Relaxed structures: In0.8125Ga0.1875As/AlAs0.4375Sb0.5625 on In0.75Al0.25As(001)

Each layer is strained to the substrate's lattice, and an alloy is one quasirandom cell.

Bulk AlAs0.4375Sb0.5625, strained in its (001) plane (16 Al, 7 As and 9 Sb atoms), relaxed in r2SCAN+rVV10:
32
Lattice="8.4584 0 0 0 8.4584 0 0 0 11.8025" pbc="T T T"
Al 0.029 4.226 0.539
Al 0.107 0.012 0.626
Al 4.212 4.101 0.643
Al 4.111 0.119 0.728
As 2.073 0.05 2.142
Sb 6.372 0.038 2.153
Sb 2.083 4.2 2.166
Sb 6.384 4.188 2.155
Al 2.107 6.462 3.541
Al 2.006 2.017 3.661
Al 6.343 6.346 3.687
Al 6.475 2.107 3.802
As 0.069 2.095 5.197
Sb 4.185 2.099 5.187
Sb 0.054 6.357 5.195
Sb 4.167 6.361 5.193
Al 0.124 4.111 6.648
Al 0.109 0.112 6.67
Al 4.108 0.006 6.785
Al 4.094 4.224 6.759
As 2.069 0.032 8.187
Sb 6.375 0.033 8.158
As 2.069 4.194 8.185
Sb 6.374 4.193 8.161
Al 2.009 6.343 9.496
Al 2.097 2.112 9.593
Al 6.475 6.358 9.676
Al 6.345 2.096 9.775
As 0.047 2.098 11.033
As 4.171 2.088 11.022
As 0.069 6.366 11.041
Sb 4.189 6.359 11.038

A superlattice of the two layers (24 Al, 33 As, 5 Ga, 19 In and 15 Sb atoms), relaxed in r2SCAN:
96
Lattice="8.4584 0 0 0 8.4584 0 0 0 35.7755" pbc="T T T"
In 8.457 4.183 0.704
In 8.421 0.034 0.811
Ga 4.228 4.247 0.772
In 4.261 8.443 0.835
As 2.196 4.217 2.159
As 6.263 4.314 2.213
As 2.115 0.012 2.304
As 6.335 8.366 2.412
In 2.158 2.159 3.778
In 6.306 2.167 3.769
In 2.13 6.299 3.753
Ga 6.32 6.285 3.753
As 0.001 2.124 5.246
As 4.321 6.238 5.241
As 8.357 6.318 5.16
As 4.235 2.215 5.362
Ga 4.252 4.252 6.736
In 4.247 8.428 6.738
In 8.438 8.431 6.744
In 8.446 4.244 6.752
As 2.224 4.245 8.155
As 6.242 4.23 8.183
As 2.127 8.451 8.276
As 6.33 8.457 8.305
In 2.163 2.163 9.78
In 6.304 2.158 9.784
In 2.161 6.303 9.774
In 6.3 6.301 9.778
As 0 6.314 11.242
As 8.451 2.14 11.279
As 4.246 2.225 11.41
As 4.232 6.241 11.381
In 8.428 4.25 12.835
Ga 4.255 4.253 12.841
In 4.243 8.446 12.812
In 8.436 8.434 12.771
As 2.212 4.238 14.22
As 6.244 4.328 14.344
As 2.101 8.452 14.289
As 6.347 8.353 14.364
In 2.129 2.135 15.772
In 6.325 2.102 15.789
In 2.147 6.325 15.798
Ga 6.312 6.354 15.812
As 8.37 6.347 17.227
As 0.006 2.111 17.312
As 4.219 2.09 17.35
As 4.319 6.367 17.314
Al 4.26 4.223 18.606
Al 8.425 4.249 18.558
Al 0.055 8.441 18.615
Al 4.163 0.009 18.689
As 2.084 0.006 20.061
Sb 2.095 4.237 20.088
Sb 6.367 0.017 20.177
Sb 6.364 4.204 20.194
Al 2.102 6.461 21.512
Al 2.03 2.014 21.557
Al 6.346 6.347 21.716
Al 6.462 2.102 21.789
As 0.095 2.094 23.122
Sb 4.168 2.096 23.147
Sb 0.069 6.356 23.18
Sb 4.151 6.362 23.175
Al 0.118 0.124 24.619
Al 0.132 4.099 24.596
Al 4.1 0.011 24.747
Al 4.085 4.218 24.72
As 2.065 0.036 26.138
Sb 6.379 0.04 26.101
As 2.064 4.192 26.138
Sb 6.378 4.193 26.105
Al 2.007 6.347 27.435
Al 2.093 2.11 27.531
Al 6.481 6.362 27.619
Al 6.349 2.098 27.718
As 4.163 2.09 28.941
As 0.055 2.093 28.97
As 0.078 6.374 28.984
Sb 4.183 6.359 28.969
Al 0.047 4.223 30.262
Al 0.118 0.019 30.379
Al 4.096 0.128 30.444
Al 4.19 4.094 30.365
Sb 6.35 0.05 31.849
Sb 6.383 4.175 31.825
As 2.092 0.07 31.907
Sb 2.08 4.188 31.918
Al 6.315 6.333 33.327
Al 2.133 6.462 33.276
Al 2.008 2.026 33.465
Al 6.473 2.119 33.487
Sb 0.009 6.381 34.807
As 0.006 2.07 34.914
Sb 4.247 2.177 34.935
Sb 4.21 6.287 34.895
